Relaxed surfaces of Sr2P7I (P213)

Miller indices refer to the conventional cell with roughly a = 10.0 Å. A slab's termination, or an adsorbate's site, needn't be the most stable one. Unless it was free, the lattice is the bulk crystal's, which may come from another functional.

A (110) slab (8 I, 56 P and 16 Sr atoms), relaxed in r2SCAN:
80
Lattice="10.0359 0 0 0 14.1929 0 0 0 28.8464" pbc="T T F"
I 8.644 0.1 7.684
P 2.87 0.459 7.872
Sr 8.603 3.42 8.088
P 2.131 2.435 8.188
P 5.592 2.497 8.347
P 3.897 3.795 8.506
I 0.821 5.851 8.73
P 1.091 11.211 8.912
P 4.67 0.649 9.073
P 7.113 6.109 9.247
P 5.278 7.3 9.313
Sr 9.136 8.533 9.295
P 2.257 9.418 9.732
Sr 6.601 12.527 9.736
P 6.143 9.189 10.057
P 2.959 11.517 10.172
Sr 0.985 0.178 10.345
P 9.517 11.499 10.329
P 2.751 3.036 10.352
P 8.908 2.531 10.872
P 3.892 1.323 11.014
P 7.906 6.382 11.241
P 4.426 6.542 11.182
Sr 5.898 3.705 11.283
P 7.797 0.801 11.491
P 1.187 8.816 11.519
P 7.234 8.523 11.808
P 0.409 10.756 12.165
P 2.229 11.962 12.164
Sr 1.603 5.706 12.341
P 6.081 6.721 12.548
Sr 4.1 9.365 12.591
P 9.709 3.206 12.773
I 6.048 12.104 12.926
P 8.976 14.191 13.24
P 0.601 1.353 13.449
P 7.111 1.312 13.581
P 7.864 3.298 13.939
Sr 3.579 0.246 13.991
I 4.028 3.701 14.116
I 9.046 6.944 14.731
P 2.846 7.347 14.908
Sr 8.597 10.398 14.855
P 2.093 9.333 15.265
P 5.619 9.292 15.397
P 3.958 10.647 15.606
I 1.03 12.734 15.921
P 4.691 7.439 16.073
Sr 9.118 1.28 16.256
P 1.063 3.924 16.298
Sr 6.62 4.939 16.506
P 7.246 12.876 16.683
P 5.427 14.082 16.681
P 2.216 2.121 17.039
P 6.205 1.829 17.327
P 2.779 9.844 17.356
P 2.888 4.263 17.606
Sr 0.88 6.94 17.564
P 9.444 4.102 17.665
P 8.91 9.322 17.832
P 3.89 8.113 17.975
P 7.769 7.608 18.494
Sr 6.003 10.467 18.501
P 4.499 13.338 18.517
P 7.977 13.321 18.674
P 1.125 1.456 18.79
P 7.275 1.227 19.114
Sr 1.583 12.311 19.11
P 0.26 3.345 19.534
Sr 4.118 2.111 19.552
P 2.095 4.536 19.599
P 9.688 9.996 19.773
P 6.109 13.626 19.934
I 5.839 4.794 20.117
P 8.915 6.849 20.341
P 0.574 8.148 20.499
P 7.149 8.21 20.659
Sr 3.585 7.225 20.759
P 7.888 10.185 20.975
I 3.626 10.545 21.163

A (100) slab (8 I, 56 P and 16 Sr atoms), relaxed in r2SCAN:
80
Lattice="10.0359 0 0 0 10.0359 0 0 0 36.2752" pbc="T T F"
P 4.036 2.245 7.651
P 2.131 1.215 8.23
P 5.655 1.09 8.445
P 2.821 9.56 9.369
P 2.805 3.018 9.462
I 8.79 8.702 9.586
Sr 5.981 3.812 9.785
Sr 1.442 6.895 9.788
P 8.945 2.852 9.995
P 4.653 0.345 10.223
P 9.699 4.654 10.958
P 3.828 2.157 11.173
I 4.222 6.2 11.33
Sr 0.937 0.953 11.435
P 7.861 2.061 11.691
P 7.864 5.571 11.704
Sr 6.559 8.669 12.15
P 1.098 7.859 12.733
P 0.581 3.92 12.795
P 7.103 3.905 12.846
P 2.947 8.976 13.425
P 9.458 8.969 13.484
P 8.955 2.774 13.551
Sr 3.499 3.428 14.066
P 2.244 7.104 14.533
P 2.148 0.588 14.553
I 6.01 0.979 14.679
Sr 9.056 5.958 14.664
P 6.078 7.144 15.019
P 0.328 9.71 15.325
P 5.308 5.301 15.909
P 1.091 7.859 16.199
I 0.987 4.013 16.638
Sr 4.062 9.064 16.605
P 7.144 4.402 16.683
P 7.208 7.913 16.689
Sr 8.518 1.514 17.159
P 3.958 2.177 17.742
P 4.413 6.066 17.749
P 7.922 6.066 17.815
P 2.114 1.048 18.46
P 5.623 1.048 18.527
P 6.078 7.195 18.533
Sr 1.518 6.532 19.116
P 2.828 2.895 19.587
I 9.049 9.031 19.638
P 2.892 9.42 19.592
Sr 5.974 4.046 19.67
P 8.945 2.841 20.076
P 4.728 0.284 20.366
P 9.708 4.692 20.95
P 3.958 2.126 21.256
Sr 0.979 0.94 21.611
I 4.026 5.997 21.596
P 7.792 2.087 21.742
P 7.887 5.606 21.723
Sr 6.537 8.446 22.209
P 1.081 7.791 22.724
P 0.578 3.951 22.791
P 7.089 3.958 22.851
P 2.932 8.923 23.429
P 8.938 2.841 23.542
P 9.455 8.938 23.481
Sr 3.477 3.651 24.125
P 2.171 0.553 24.571
P 2.174 7.079 24.584
Sr 9.099 5.971 24.84
I 5.814 1.182 24.945
P 6.208 7.175 25.102
P 0.337 9.672 25.317
P 5.383 5.363 26.053
P 1.09 7.87 26.28
Sr 8.593 1.878 26.487
Sr 4.055 8.83 26.491
I 1.246 3.684 26.689
P 7.23 8.036 26.813
P 7.215 4.542 26.906
P 4.381 6.108 27.831
P 7.905 6.233 28.046
P 6 7.263 28.624

A (111) slab (8 I, 56 P and 16 Sr atoms), relaxed in r2SCAN with the first 32 atoms held:
80
Lattice="14.1929 0 0 7.0964 12.2914 0 0 0 27.0929" pbc="T T F"
P 12.262 0.247 11.535
P 1.18 1.549 11.535
P 7.848 10.496 11.535
Sr 12.839 3.316 12.378
Sr 19.095 9.461 12.378
Sr 10.645 11.806 12.378
Sr 14.193 8.194 13.173
P 6.36 1.007 13.494
I 15.594 4.906 13.503
P 10.14 5.005 13.494
P 4.788 6.28 13.494
I 10.645 8.625 13.503
I 16.34 11.052 13.503
P 12.889 0.171 13.599
P 0.8 1.044 13.599
P 4.631 2.291 13.635
P 9.893 2.865 13.635
P 6.765 7.135 13.635
P 7.601 11.076 13.599
Sr 7.096 4.097 14.589
P 11.949 5.467 14.801
P 17.677 7.615 14.801
P 12.953 11.501 14.801
P 7.16 0.887 15.624
P 12.576 3.546 15.561
P 4.284 5.647 15.624
P 9.845 5.758 15.624
P 19.027 9.118 15.561
P 10.976 11.919 15.561
P 3.967 1.807 15.657
P 10.645 2.532 15.657
P 6.677 7.952 15.657
P 13.386 4.975 7.788
P 17.384 9.105 7.788
P 11.809 10.503 7.788
P 11.755 6.358 7.919
P 17.002 7.001 7.919
P 13.822 11.224 7.919
Sr 14.193 8.194 8.894
P 12.866 3.219 9.069
P 19.165 9.533 9.069
P 10.548 11.831 9.069
P 4.815 0.964 9.918
P 10.95 3.688 9.918
P 14.282 4.851 9.885
P 11.122 5.883 9.936
P 17.73 6.691 9.936
P 5.524 7.639 9.918
P 11.253 9.789 9.885
P 17.043 9.943 9.885
P 13.727 12.009 9.936
P 0 0 10.509
Sr 9.255 1.196 10.883
Sr 3.504 3.678 10.883
Sr 8.53 7.417 10.883
I 7.096 4.097 11.106
P 12.98 6.114 11.095
P 16.6 8.184 11.095
P 12.998 10.284 11.095
Sr 15.47 3.103 16.193
Sr 9.145 9.633 16.193
Sr 17.963 11.846 16.193
P 14.193 8.194 16.472
P 5.795 2.094 16.809
P 9.482 3.971 16.809
P 6.012 6.226 16.809
I 0 0 17.417
P 14.758 6.318 17.476
P 12.286 8.643 17.476
P 15.535 9.621 17.476
Sr 11.754 5.653 18.024
Sr 17.614 7.353 18.024
Sr 13.211 11.577 18.024
Sr 7.096 4.097 18.809
P 14.574 6.933 19.548
P 12.91 8.495 19.548
P 15.095 9.155 19.548
I 8.383 1.122 19.593
I 3.876 4.471 19.593
I 9.03 6.699 19.593

A (210) slab (12 I, 84 P and 24 Sr atoms), relaxed in r2SCAN with the first 52 atoms held:
120
Lattice="10.0359 0 0 0 22.4409 0 0 0 29.7505" pbc="T T F"
P 0.296 0.133 12.234
I 0.991 9.891 12.188
Sr 4.061 21.157 12.203
P 2.82 6.743 12.514
P 3.95 4.905 12.561
P 7.149 9.997 12.573
P 2.131 1.224 12.69
P 7.838 4.477 12.749
P 8.967 6.316 12.701
P 5.314 11.088 13.029
I 6.009 1.329 13.074
Sr 9.079 12.505 13.059
I 9.045 18.396 13.546
Sr 5.975 7.16 13.591
P 1.066 15.085 13.852
P 2.887 18.64 13.861
P 2.198 13.116 14.039
P 8.97 3.146 14.211
Sr 6.551 15.896 14.19
P 6.086 12.71 14.269
P 4.418 9.792 14.54
P 7.929 9.732 14.568
P 9.74 6.335 14.743
Sr 8.503 21.755 14.688
P 2.107 20.395 14.846
P 0.6 4.348 14.873
P 7.125 4.29 14.905
P 5.618 20.337 14.878
P 4.722 18.35 15.008
Sr 3.485 2.93 15.063
P 9.436 14.893 15.211
P 2.911 14.953 15.183
P 1.068 11.975 15.481
P 3.952 21.539 15.539
Sr 1.533 8.789 15.561
P 7.216 11.569 15.711
P 7.905 6.045 15.889
P 6.084 9.6 15.899
I 4.027 6.289 16.204
Sr 0.957 17.525 16.16
I 0.991 0.915 16.676
Sr 4.061 12.18 16.691
P 0.296 13.597 16.722
P 3.95 18.369 17.05
P 2.82 20.208 17.002
P 7.149 1.02 17.061
P 2.131 14.688 17.178
P 7.838 17.941 17.237
P 8.967 19.78 17.189
P 5.314 2.112 17.517
Sr 9.079 3.528 17.547
I 6.009 14.794 17.562
I 1.107 18.674 7.842
P 7.108 19.019 8.031
P 8.75 15.098 8.074
P 7.597 13.298 8.2
P 5.301 20.167 8.473
Sr 9.213 21.188 8.73
I 8.725 5.021 8.955
Sr 6.129 16.273 9.152
P 1.128 1.541 9.311
P 2.925 5.209 9.294
P 8.677 11.931 9.625
P 2.255 22.016 9.58
P 6.163 21.744 9.735
P 7.892 18.71 10.028
P 4.39 18.862 9.99
P 9.527 15.103 10.11
Sr 6.698 2.63 10.223
P 2.177 6.944 10.285
P 0.341 13.1 10.269
P 5.65 6.953 10.419
Sr 8.605 8.105 10.353
P 6.865 13.104 10.372
P 4.718 4.964 10.49
P 2.932 1.449 10.679
P 9.488 1.388 10.656
P 3.958 8.106 11.028
Sr 1.236 17.767 10.96
Sr 3.127 12.109 11.101
P 1.117 20.929 11.073
I 3.69 15.293 11.216
P 7.22 20.574 11.211
P 7.735 14.827 11.373
P 6.035 18.641 11.367
Sr 1.004 4.122 11.548
Sr 6.022 20.563 18.203
P 1.017 6.044 18.384
P 2.717 9.858 18.378
P 2.202 4.111 18.54
I 8.708 9.392 18.535
Sr 8.145 12.576 18.649
P 6.135 3.756 18.678
P 8.976 16.579 18.723
Sr 6.254 6.918 18.79
P 7.95 0.795 19.071
P 4.47 0.856 19.095
P 0.633 17.732 19.332
P 9.736 19.721 19.261
P 1.847 11.581 19.378
Sr 3.588 16.58 19.398
P 5.359 11.585 19.481
P 7.195 17.741 19.466
Sr 1.68 22.055 19.528
P 4.509 9.582 19.64
P 2.874 5.975 19.722
P 9.408 5.823 19.761
P 1.145 2.941 20.016
P 3.659 12.754 20.126
P 7.273 2.669 20.17
P 6.146 0.703 20.44
P 7.942 19.476 20.457
Sr 1.111 8.412 20.599
I 3.707 19.664 20.796
Sr 4.195 3.497 21.02
P 0.283 4.518 21.278
P 2.579 11.387 21.55
P 2.09 5.666 21.719
P 3.732 9.587 21.677
I 6.125 6.011 21.909
